Relaxed structures: P-3m1 Ti2O(01-11) on R-3m PdCoO2(01-12)

4 cells of Ti2O(01-11) on 4 of PdCoO2(01-12), with [2-1-10] along [01-1-1]; the film is strained by +4.0% and +3.4% in the plane and −1.5% along its normal. The learned potential PET-MAD placed the film on the substrate, for up to three pairs of terminations. DFT then relaxed up to 6 Å on each side of the interface, with the rest of the substrate held and the rest of the film rigid, and the same atoms of each slab alone.

The interface (20 Co, 64 O, 20 Pd and 48 Ti atoms), relaxed in r2SCAN+rVV10:
152
Lattice="0 6.133 0 -11.2681 0 0 0 0 38.4" pbc="T T F"
O -9.859 2.368 7.462
O -7.042 2.368 7.462
O -4.225 2.368 7.462
O -1.408 2.368 7.462
Pd -9.857 0.484 8.033
Pd -7.04 0.484 8.033
Pd -4.223 0.484 8.033
Pd -1.406 0.484 8.033
Co -11.267 3.41 8.005
Co -8.45 3.41 8.005
Co -5.633 3.41 8.005
Co -2.816 3.41 8.005
O -9.858 4.635 8.449
O -7.041 4.635 8.449
O -4.224 4.635 8.449
O -1.407 4.635 8.449
O -8.45 3.045 9.808
O -5.633 3.045 9.808
O -2.816 3.045 9.808
O 0.001 3.045 9.808
Pd -11.267 1.116 10.34
Pd -8.45 1.116 10.34
Pd -5.633 1.116 10.34
Pd -2.816 1.116 10.34
Co -9.86 4.186 10.311
Co -7.043 4.186 10.311
Co -4.226 4.186 10.311
Co -1.409 4.186 10.311
O -8.45 5.323 10.848
O -5.633 5.323 10.848
O -2.816 5.323 10.848
O 0.001 5.323 10.848
O -9.858 3.7 12.144
O -7.041 3.7 12.144
O -4.224 3.7 12.144
O -1.407 3.7 12.144
Pd -9.86 1.773 12.673
Pd -7.043 1.773 12.673
Pd -4.226 1.773 12.673
Pd -1.409 1.773 12.673
Co -8.451 4.839 12.673
Co -5.634 4.839 12.673
Co -2.817 4.839 12.673
Co 0 4.839 12.673
O -9.859 5.982 13.203
O -7.043 5.982 13.213
O -4.226 5.983 13.207
O -1.408 5.983 13.202
O -0.002 4.346 14.494
O -8.44 4.351 14.497
O -5.631 4.369 14.509
O -2.825 4.362 14.497
Pd -8.441 2.403 14.969
Pd -5.645 2.427 14.988
Pd -2.808 2.415 14.963
Pd -0.016 2.416 15.014
Co -9.844 5.489 15.024
Co -4.227 5.527 15.048
Co -1.42 5.491 15.025
Co -7.037 5.51 15.054
O -2.809 0.52 15.545
O -8.446 0.503 15.558
O -5.64 0.533 15.551
O -0.003 0.48 15.564
O -9.845 4.965 16.861
O -7.019 5.035 16.946
O -1.412 4.983 16.869
O -4.23 5.072 16.928
Pd -9.854 3.004 17.248
Pd -4.21 3.081 17.242
Co -11.263 6.093 17.346
Pd -7.075 3.056 17.388
Pd -1.433 3.064 17.405
Co -5.642 0.043 17.508
Co -8.479 6.071 17.531
Co -2.746 6.103 17.514
O -9.902 1.099 17.812
O -1.344 1.125 17.937
O -4.115 1.117 18.094
O -7.135 1.077 18.199
Ti -9.663 4.213 19.481
Ti -4.184 5.656 19.451
Ti -4.123 2.517 19.585
O -11.168 5.599 19.607
Ti -9.634 1.199 19.67
Ti -6.997 5.719 19.651
Ti -1.399 1.037 19.821
Ti -7.023 2.5 19.779
Ti -1.419 4.14 19.767
O -11.137 2.615 19.885
O -5.531 4.102 19.883
O -5.539 1.085 20.067
Ti -5.17 4.134 21.848
Ti -10.826 5.698 21.78
Ti -5.133 1.047 21.93
O -1.134 1.063 21.925
Ti -10.799 2.628 21.851
O -6.803 2.62 21.913
O -1.156 4.13 21.869
O -6.799 5.628 21.88
Ti -8.376 4.12 22.001
Ti -2.735 5.643 22.012
Ti -8.336 1.025 22.064
Ti -2.72 2.58 22.055
Ti -0.797 1.075 24
Ti -6.448 2.603 24.015
Ti -0.805 4.137 23.991
Ti -6.449 5.662 24.015
O -8.019 1.052 24.141
O -2.377 2.592 24.136
O -8.021 4.121 24.12
O -2.377 5.653 24.124
Ti -3.972 1.017 24.302
Ti -9.606 2.55 24.302
Ti -3.972 4.083 24.302
Ti -9.606 5.617 24.302
Ti -7.651 1.081 26.227
Ti -2.017 2.615 26.227
Ti -7.651 4.148 26.227
Ti -2.017 5.681 26.227
O -3.615 1.043 26.374
O -9.249 2.576 26.374
O -3.615 4.11 26.374
O -9.249 5.643 26.374
Ti -10.839 1.039 26.505
Ti -5.205 2.572 26.505
Ti -10.839 4.106 26.505
Ti -5.205 5.639 26.505
Ti -3.263 1.057 28.447
Ti -8.897 2.59 28.447
Ti -3.263 4.123 28.447
Ti -8.897 5.656 28.447
O -10.452 1.039 28.548
O -4.818 2.573 28.548
O -10.452 4.106 28.548
O -4.818 5.639 28.548
Ti -6.396 1.028 28.72
Ti -0.762 2.561 28.72
Ti -6.396 4.094 28.72
Ti -0.762 5.627 28.72
Ti -10.364 1.04 30.567
Ti -4.73 2.573 30.567
Ti -10.364 4.107 30.567
Ti -4.73 5.64 30.567
Ti -1.992 1.015 30.826
Ti -7.627 2.548 30.826
Ti -1.992 4.082 30.826
Ti -7.627 5.615 30.826
O -6.251 1.023 30.936
O -0.617 2.556 30.936
O -6.251 4.089 30.936
O -0.617 5.622 30.936

The strained slab of P-3m1 Ti2O(01-11) alone (24 O and 48 Ti atoms), relaxed in r2SCAN+rVV10:
72
Lattice="0 6.133 0 -11.2681 0 0 0 0 25.6" pbc="T T F"
O -5.373 1.071 7.115
O -11.007 2.604 7.114
O -5.373 4.137 7.113
O -11.007 5.67 7.114
Ti -9.583 1.081 7.222
Ti -3.949 2.614 7.222
Ti -9.582 4.147 7.221
Ti -3.949 5.68 7.222
Ti -1.205 1.062 7.472
Ti -6.839 2.597 7.471
Ti -1.205 4.129 7.472
Ti -6.839 5.661 7.471
Ti -5.198 1.071 9.32
Ti -10.833 2.604 9.32
Ti -5.199 4.137 9.319
Ti -10.833 5.67 9.319
O -1.114 1.062 9.491
O -6.748 2.594 9.491
O -1.114 4.128 9.491
O -6.748 5.662 9.491
Ti -8.355 1.045 9.614
Ti -2.72 2.578 9.614
Ti -8.354 4.112 9.614
Ti -2.72 5.645 9.614
Ti -0.772 1.067 11.543
Ti -6.406 2.6 11.543
Ti -0.772 4.133 11.543
Ti -6.406 5.667 11.543
O -7.997 1.056 11.686
O -2.363 2.589 11.686
O -7.997 4.122 11.686
O -2.363 5.655 11.686
Ti -3.952 1.024 11.841
Ti -9.586 2.557 11.841
Ti -3.952 4.09 11.841
Ti -9.586 5.623 11.841
Ti -7.631 1.088 13.766
Ti -1.997 2.621 13.766
Ti -7.631 4.155 13.766
Ti -1.997 5.688 13.766
O -3.595 1.05 13.913
O -9.229 2.583 13.913
O -3.595 4.116 13.913
O -9.229 5.65 13.913
Ti -10.819 1.046 14.043
Ti -5.185 2.579 14.043
Ti -10.819 4.112 14.043
Ti -5.185 5.646 14.043
Ti -3.243 1.063 15.986
Ti -8.877 2.597 15.986
Ti -3.243 4.13 15.986
Ti -8.877 5.663 15.986
O -10.432 1.046 16.087
O -4.798 2.579 16.087
O -10.432 4.113 16.087
O -4.798 5.646 16.087
Ti -6.376 1.034 16.259
Ti -0.742 2.567 16.259
Ti -6.376 4.101 16.259
Ti -0.742 5.634 16.259
Ti -10.344 1.047 18.105
Ti -4.71 2.58 18.105
Ti -10.344 4.113 18.105
Ti -4.71 5.647 18.105
Ti -1.972 1.022 18.364
Ti -7.606 2.555 18.364
Ti -1.972 4.088 18.364
Ti -7.606 5.622 18.364
O -6.231 1.029 18.475
O -0.597 2.563 18.475
O -6.231 4.096 18.475
O -0.597 5.629 18.475
